Relaxed structures from a DFT study of COOH adsorbed on Rh(111)

They can include metastable forms and reference structures, such as a clean host or a free molecule. Learned potentials proposed many of the starting structures, and made any amorphous part.

A slab (CHO2Rh64), relaxed in rev-vdW-DF2 with the first 32 atoms held:
68
Lattice="10.7803 0 0 -5.3901 9.336 0 0 0 22.5" pbc="T T F"
Rh 0 1.556 6
Rh 2.695 1.556 6
Rh 5.39 1.556 6
Rh 8.085 1.556 6
Rh -1.347 3.89 6
Rh 1.347 3.89 6
Rh 4.043 3.89 6
Rh 6.738 3.89 6
Rh -2.695 6.224 6
Rh 0 6.224 6
Rh 2.695 6.224 6
Rh 5.39 6.224 6
Rh -4.043 8.558 6
Rh -1.348 8.558 6
Rh 1.348 8.558 6
Rh 4.043 8.558 6
Rh 1.347 0.778 8.2
Rh 4.043 0.778 8.2
Rh 6.738 0.778 8.2
Rh 9.433 0.778 8.2
Rh 0 3.112 8.2
Rh 2.695 3.112 8.2
Rh 5.39 3.112 8.2
Rh 8.085 3.112 8.2
Rh -1.347 5.446 8.2
Rh 1.347 5.446 8.2
Rh 4.043 5.446 8.2
Rh 6.738 5.446 8.2
Rh -2.695 7.78 8.2
Rh 0 7.78 8.2
Rh 2.695 7.78 8.2
Rh 5.39 7.78 8.2
Rh 2.694 0.006 10.362
Rh 5.385 0.013 10.374
Rh 8.076 0.007 10.365
Rh 10.773 0.003 10.364
Rh 1.347 2.338 10.364
Rh 4.041 2.334 10.37
Rh 6.724 2.334 10.369
Rh 9.423 2.337 10.367
Rh 0.002 4.674 10.362
Rh 2.708 4.66 10.401
Rh 5.376 4.662 10.381
Rh 8.074 4.668 10.363
Rh -1.348 7.013 10.364
Rh 1.343 7.008 10.369
Rh 4.037 7.003 10.365
Rh 6.73 7.004 10.363
Rh 2.651 1.546 12.52
Rh -0.014 1.561 12.529
Rh 8.088 1.56 12.536
Rh -1.352 3.899 12.528
Rh 1.321 3.9 12.53
Rh 6.765 3.914 12.517
Rh -2.698 6.233 12.528
Rh -0.01 6.233 12.531
Rh 2.68 6.248 12.533
Rh 5.387 6.245 12.527
Rh -4.052 8.559 12.53
Rh -1.359 8.558 12.53
Rh 1.337 8.572 12.536
Rh 4.033 8.566 12.531
Rh 4.026 3.905 12.606
Rh 5.378 1.57 12.658
C 4.984 2.226 14.472
O 4.354 3.304 14.632
H 5.826 0.77 15.303
O 5.351 1.58 15.582

A slab (CHO2Rh64), relaxed in rev-vdW-DF2 with the first 32 atoms held:
68
Lattice="10.7803 0 0 -5.3901 9.336 0 0 0 22.5" pbc="T T F"
Rh 0 1.556 6
Rh 2.695 1.556 6
Rh 5.39 1.556 6
Rh 8.085 1.556 6
Rh -1.347 3.89 6
Rh 1.347 3.89 6
Rh 4.043 3.89 6
Rh 6.738 3.89 6
Rh -2.695 6.224 6
Rh 0 6.224 6
Rh 2.695 6.224 6
Rh 5.39 6.224 6
Rh -4.043 8.558 6
Rh -1.348 8.558 6
Rh 1.348 8.558 6
Rh 4.043 8.558 6
Rh 1.347 0.778 8.2
Rh 4.043 0.778 8.2
Rh 6.738 0.778 8.2
Rh 9.433 0.778 8.2
Rh 0 3.112 8.2
Rh 2.695 3.112 8.2
Rh 5.39 3.112 8.2
Rh 8.085 3.112 8.2
Rh -1.347 5.446 8.2
Rh 1.347 5.446 8.2
Rh 4.043 5.446 8.2
Rh 6.738 5.446 8.2
Rh -2.695 7.78 8.2
Rh 0 7.78 8.2
Rh 2.695 7.78 8.2
Rh 5.39 7.78 8.2
Rh 0.001 0.006 10.362
Rh 8.074 0 10.363
Rh -1.348 2.345 10.365
Rh 1.343 2.34 10.369
Rh 4.037 2.336 10.365
Rh 6.73 2.336 10.363
Rh -2.696 4.674 10.362
Rh -0.005 4.681 10.374
Rh 2.685 4.675 10.366
Rh 5.383 4.672 10.364
Rh -4.043 7.006 10.364
Rh -1.349 7.001 10.37
Rh 1.334 7.002 10.369
Rh 4.033 7.006 10.367
Rh -2.682 9.328 10.4
Rh -0.014 9.33 10.381
Rh -0.01 1.565 12.532
Rh 2.68 1.58 12.533
Rh 5.387 1.577 12.528
Rh 8.082 1.565 12.528
Rh -1.36 3.89 12.53
Rh 1.337 3.904 12.536
Rh 4.034 3.898 12.532
Rh 6.728 3.89 12.53
Rh -2.74 6.214 12.52
Rh 2.697 6.228 12.536
Rh 5.376 6.229 12.529
Rh -4.07 8.568 12.53
Rh 1.375 8.582 12.517
Rh 4.038 8.567 12.528
Rh -1.364 8.573 12.605
Rh -0.013 6.238 12.658
C -0.402 6.897 14.472
O -1.026 7.978 14.63
H 0.436 5.439 15.305
O -0.036 6.253 15.583
